Relaxed surfaces of CaCuPd (Pnma)

Miller indices refer to the conventional cell with roughly a = 7.1 Å, b = 4.3 Å, c = 7.5 Å. A slab's termination, or an adsorbate's site, needn't be the most stable one. Unless it was free, the lattice is the bulk crystal's, which may come from another functional.

A (101) slab (12 Ca, 12 Cu and 12 Pd atoms), relaxed in r2SCAN:
36
Lattice="4.3482 0 0 0 10.2491 0 0 0 28.3585" pbc="T T F"
Ca 3.261 1.899 7.508
Ca 1.087 7.071 7.539
Cu 3.261 4.985 7.937
Pd 1.087 10.164 8.062
Pd 1.087 3.942 8.419
Cu 3.261 9.072 8.438
Pd 3.261 6.87 9.607
Cu 1.087 1.805 9.688
Pd 3.261 0.699 10.396
Cu 1.087 5.785 10.365
Ca 3.261 3.761 10.624
Ca 1.087 8.891 10.647
Ca 3.261 6.734 12.645
Ca 1.087 1.619 12.673
Pd 1.087 4.659 12.681
Cu 3.261 9.83 12.746
Cu 3.261 3.795 13.703
Pd 1.087 8.827 13.657
Pd 3.261 1.422 14.702
Cu 1.087 6.454 14.656
Cu 1.087 0.419 15.612
Ca 1.087 3.515 15.713
Pd 3.261 5.59 15.677
Ca 3.261 8.63 15.685
Ca 3.261 1.358 17.712
Ca 1.087 6.488 17.735
Cu 3.261 4.464 17.993
Pd 1.087 9.551 17.962
Cu 3.261 8.444 18.671
Pd 1.087 3.379 18.751
Cu 1.087 1.177 19.92
Pd 3.261 6.308 19.939
Pd 3.261 0.086 20.296
Cu 1.087 5.265 20.422
Ca 3.261 3.178 20.82
Ca 1.087 8.351 20.85

A (210) slab (16 Ca, 16 Cu and 16 Pd atoms), relaxed in r2SCAN:
48
Lattice="7.4395 0 0 0 11.1949 0 0 0 25.1822" pbc="T T F"
Pd 4.487 0.404 7.759
Pd 6.672 6.001 7.759
Ca 5.924 3.009 7.859
Ca 5.235 8.606 7.859
Cu 4.356 5.573 8.458
Cu 6.803 11.17 8.458
Cu 3.071 2.15 8.847
Cu 0.649 7.747 8.847
Ca 1.536 4.8 9.087
Ca 2.184 10.398 9.087
Pd 0.675 1.824 9.457
Pd 3.045 7.422 9.457
Pd 4.381 3.781 10.251
Pd 6.778 9.379 10.251
Ca 5.147 0.804 10.609
Ca 6.013 6.402 10.609
Cu 6.808 3.352 10.933
Cu 4.352 8.949 10.933
Cu 0.579 0.071 11.444
Cu 3.14 5.669 11.444
Ca 2.223 2.551 11.886
Ca 1.497 8.149 11.886
Pd 0.745 5.107 12.176
Pd 2.975 10.704 12.176
Pd 6.695 1.649 13.007
Pd 4.465 7.246 13.007
Ca 5.217 4.204 13.297
Ca 5.943 9.802 13.297
Cu 4.299 1.087 13.738
Cu 6.86 6.684 13.738
Cu 0.632 3.404 14.249
Cu 3.088 9.001 14.249
Ca 1.427 0.354 14.574
Ca 2.293 5.951 14.574
Pd 3.058 2.974 14.931
Pd 0.661 8.572 14.931
Pd 6.764 4.931 15.725
Pd 4.395 10.529 15.725
Ca 5.904 1.955 16.095
Ca 5.255 7.553 16.095
Cu 4.369 4.606 16.335
Cu 6.79 10.203 16.335
Cu 3.083 1.183 16.724
Cu 0.637 6.78 16.724
Ca 1.516 3.747 17.324
Ca 2.204 9.344 17.324
Pd 0.767 0.754 17.423
Pd 2.953 6.352 17.423

A (112) slab (16 Ca, 16 Cu and 16 Pd atoms), relaxed in r2SCAN:
48
Lattice="8.2828 0 0 -3.7176 10.4943 0 0 0 24.2733" pbc="T T F"
Cu 7.244 2.175 7.766
Pd 4.944 8.22 7.763
Ca -1.083 9.94 7.789
Pd 5.533 0.379 7.923
Ca 0.925 4.578 7.911
Cu 4.556 5.832 8.359
Cu -1.282 6.869 8.479
Ca 4.096 2.785 8.566
Ca 2.139 8.128 8.618
Pd 1.245 1.829 8.721
Pd 6.539 4.393 8.775
Cu 4.195 10.373 8.789
Pd 2.724 5.619 10.052
Cu 4.682 0.135 10.211
Pd -0.277 8.41 10.272
Ca 5.079 7.56 10.541
Ca 7.007 2.1 10.573
Cu 1.862 3.309 10.631
Cu 5.028 4.591 10.885
Ca -0.223 5.558 11.146
Pd 3.326 9.772 11.223
Ca 1.748 0.313 11.263
Pd 4.065 2.265 11.522
Cu 1.897 7.63 11.564
Cu -1.049 8.085 12.709
Pd 0.5 2.955 12.752
Ca 2.817 4.908 13.011
Pd 5.805 5.943 13.05
Ca 1.071 10.157 13.127
Cu 7.82 0.63 13.389
Cu 2.704 1.912 13.642
Ca 5.841 3.121 13.701
Ca 4.051 8.155 13.732
Pd 1.125 7.304 14.002
Cu -0.117 5.086 14.062
Pd -1.877 10.096 14.222
Pd 6.309 0.828 15.498
Cu 4.936 5.342 15.484
Pd 3.321 3.391 15.552
Ca 0.469 2.436 15.707
Ca -1.291 7.587 15.655
Cu 2.129 8.846 15.795
Cu 4.575 9.882 15.915
Ca 3.641 0.642 16.362
Pd -0.968 4.842 16.35
Cu 5.604 3.045 16.508
Ca 1.931 5.775 16.484
Pd 4.187 7.494 16.51

A (201) slab (16 Ca, 16 Cu and 16 Pd atoms), relaxed in r2SCAN:
48
Lattice="4.3482 0 0 0 16.4646 0 0 0 27.6735" pbc="T T F"
Cu 3.261 0.698 8.013
Pd 1.087 1.887 8.134
Ca 3.261 3.926 8.146
Ca 3.261 11.727 8.381
Pd 3.261 14.711 8.515
Cu 1.087 13.583 8.996
Cu 3.261 6.621 9.584
Pd 1.087 5.504 9.661
Ca 1.087 8.64 9.728
Ca 1.087 16.293 10.033
Cu 1.087 3.117 10.252
Pd 3.261 1.839 10.417
Pd 1.087 11.536 10.462
Cu 3.261 10.493 11.234
Ca 3.261 13.633 11.248
Ca 3.261 4.648 11.735
Pd 3.261 7.996 11.686
Cu 1.087 6.675 12.078
Cu 3.261 0.078 12.348
Pd 1.087 15.269 12.857
Ca 1.087 1.994 12.969
Cu 1.087 12.685 12.971
Ca 1.087 9.594 13.173
Pd 3.261 11.571 13.706
Pd 1.087 4.893 13.967
Ca 3.261 6.871 14.501
Cu 3.261 3.78 14.703
Ca 3.261 14.471 14.705
Pd 3.261 1.196 14.816
Cu 1.087 16.386 15.325
Cu 3.261 9.79 15.596
Ca 1.087 11.816 15.939
Pd 1.087 8.469 15.987
Ca 1.087 2.831 16.425
Cu 1.087 5.971 16.439
Pd 3.261 4.928 17.211
Pd 1.087 14.626 17.256
Cu 3.261 13.348 17.421
Ca 3.261 0.172 17.64
Ca 3.261 7.825 17.946
Pd 3.261 10.961 18.013
Cu 1.087 9.843 18.09
Cu 3.261 2.882 18.677
Pd 1.087 1.754 19.158
Ca 1.087 4.738 19.293
Ca 1.087 12.538 19.528
Pd 3.261 14.578 19.54
Cu 1.087 15.767 19.661
